Relaxed surfaces of BiScO3 (R3c)

Miller indices refer to the conventional cell with roughly a = 5.8 Å, c = 14.3 Å. A slab's termination, or an adsorbate's site, needn't be the most stable one. Unless it was free, the lattice is the bulk crystal's, which may come from another functional.

A (01-12) slab (6 Bi, 18 O and 6 Sc atoms), relaxed in r2SCAN with the first 10 atoms held:
30
Lattice="5.7555 0 0 0 5.8442 0 0 0 25.3135" pbc="T T F"
O 5.306 2.287 11.55
O 3.328 5.209 11.55
Bi 0 0.104 11.905
Bi 2.878 3.026 11.905
O 1.553 1.201 13.122
O 1.325 4.123 13.122
Sc 0 2.652 13.666
Sc 2.878 5.574 13.666
O 4.652 0.758 13.763
O 3.981 3.68 13.763
O 0.692 2.17 7.603
O 2.186 5.092 7.603
Bi 2.729 2.918 7.799
Bi 0.149 5.84 7.799
O 4.034 1.325 9.045
O 4.6 4.247 9.045
Sc 5.699 2.599 9.533
Sc 2.934 5.521 9.533
O 0.976 0.55 9.733
O 1.902 3.472 9.733
O 0.406 2.379 15.669
O 2.471 5.301 15.669
Bi 5.666 0.138 16.003
Bi 2.967 3.06 16.003
O 4.184 1.256 17.274
O 4.449 4.178 17.274
Sc 0.123 2.695 17.618
Sc 2.755 5.617 17.618
O 1.101 0.851 17.808
O 1.777 3.773 17.808

A (10-10) slab (14 Bi, 42 O and 14 Sc atoms), relaxed in r2SCAN with the first 26 atoms held:
70
Lattice="5.7555 0 0 0 14.4227 0 0 0 25.7512" pbc="T T F"
Sc 2.878 0.712 11.278
Bi 2.878 4.827 11.278
Sc 2.878 7.924 11.278
Bi 2.878 12.038 11.278
O 5.306 4.017 11.406
O 0.45 11.229 11.406
O 1.325 6.421 11.655
O 4.431 13.632 11.655
O 3.981 6.421 12.434
O 1.774 13.632 12.434
Bi 0 2.423 12.939
Sc 0 5.52 12.939
Bi 0 9.634 12.939
Sc 0 12.731 12.939
O 3.328 1.613 13.067
O 2.428 8.825 13.067
O 1.553 4.017 13.317
O 4.202 11.229 13.317
O 4.652 4.017 14.096
O 1.103 11.229 14.096
Bi 2.878 0.019 14.601
Sc 2.878 3.116 14.601
Bi 2.878 7.23 14.601
Sc 2.878 10.328 14.601
O 0.45 6.421 14.729
O 5.306 13.632 14.729
O 2.487 7.064 7.234
O 3.269 14.276 7.234
Bi 2.929 1.796 7.769
Bi 2.827 9.008 7.769
O 0.839 1.608 8.25
Sc 3 5.396 8.166
O 4.917 8.819 8.25
Sc 2.755 12.607 8.166
O 4.547 4.206 8.267
O 1.208 11.418 8.267
O 1.679 4.355 9.187
O 4.077 11.566 9.187
Sc 0.018 3.272 9.478
Sc 5.737 10.484 9.478
Bi 0.081 0.045 9.587
Bi 5.675 7.256 9.587
O 3.998 1.61 9.708
O 1.757 8.821 9.708
O 3.506 6.443 9.827
O 2.249 13.654 9.827
O 0.979 1.53 10.864
O 4.777 8.742 10.864
O 1.304 1.589 14.883
O 4.451 8.8 14.883
O 3.867 1.701 16.026
O 2.252 4.422 16.011
O 1.888 8.912 16.026
O 3.503 11.633 16.011
Bi 0.092 4.851 16.196
Bi 5.663 12.063 16.196
Sc 0.098 0.793 16.414
Sc 5.658 8.005 16.414
O 4.114 6.61 16.69
O 1.642 13.821 16.69
O 1.013 6.416 17.476
O 4.743 13.627 17.476
O 0.897 2.13 17.647
Sc 2.775 5.474 17.604
O 4.858 9.341 17.647
Sc 2.981 12.685 17.604
Bi 2.897 1.932 18.097
Bi 2.858 9.143 18.097
O 3.34 3.869 18.567
O 2.416 11.081 18.567

A (11-23) slab (10 Bi, 30 O and 10 Sc atoms), relaxed in r2SCAN with the first 19 atoms held:
50
Lattice="5.8442 0 0 2.8341 9.5575 0 0 0 26.8898" pbc="T T F"
Sc 5.574 5.279 11.154
O 7.045 6.709 11.231
O 4.123 6.915 11.329
O 2.375 1.422 11.519
Bi 6.036 1.676 12.032
Sc 2.652 7.879 12.388
O 6.602 8.834 12.949
O 5.298 4.834 13.139
O 3.68 9.44 13.237
Bi 3.114 4.276 13.267
Sc 2.74 0.921 13.623
O 4.211 2.351 13.7
O 1.289 2.557 13.798
O 2.375 6.621 13.988
Bi 6.036 6.875 14.501
Sc 5.662 3.52 14.858
O 3.768 4.475 15.418
O 2.463 0.476 15.608
Bi 3.114 9.475 15.736
Sc 5.365 7.319 7.779
O 3.692 8.104 7.985
Bi 6.039 3.291 8.387
O 2.367 4.045 8.36
O 6.702 8.435 8.515
Sc 5.574 0.041 8.836
O 1.264 1.473 8.752
O 4.451 1.804 9.017
O 5.151 5.762 8.966
Bi 2.918 5.852 9.519
Sc 2.781 2.557 9.766
O 6.528 3.635 10.456
Bi 5.897 8.609 10.802
O 8.177 9.226 10.777
O 3.638 4.242 10.859
O 6.675 5.009 16.021
Sc 2.83 6.182 16.053
O 4.308 7.545 16.13
O 7.148 7.754 16.255
O 5.755 2.115 16.356
Bi 3.027 2.663 17.111
Sc 5.748 8.777 17.287
O 3.622 9.461 18.034
O 3.844 0.854 18.107
O 2.69 6.093 18.115
Bi 6.252 5.035 18.182
Sc 5.694 1.83 18.289
O 4.574 3.539 18.389
O 1.448 3.121 18.591
O 5.392 7.425 18.853
Bi 3.405 7.672 19.258
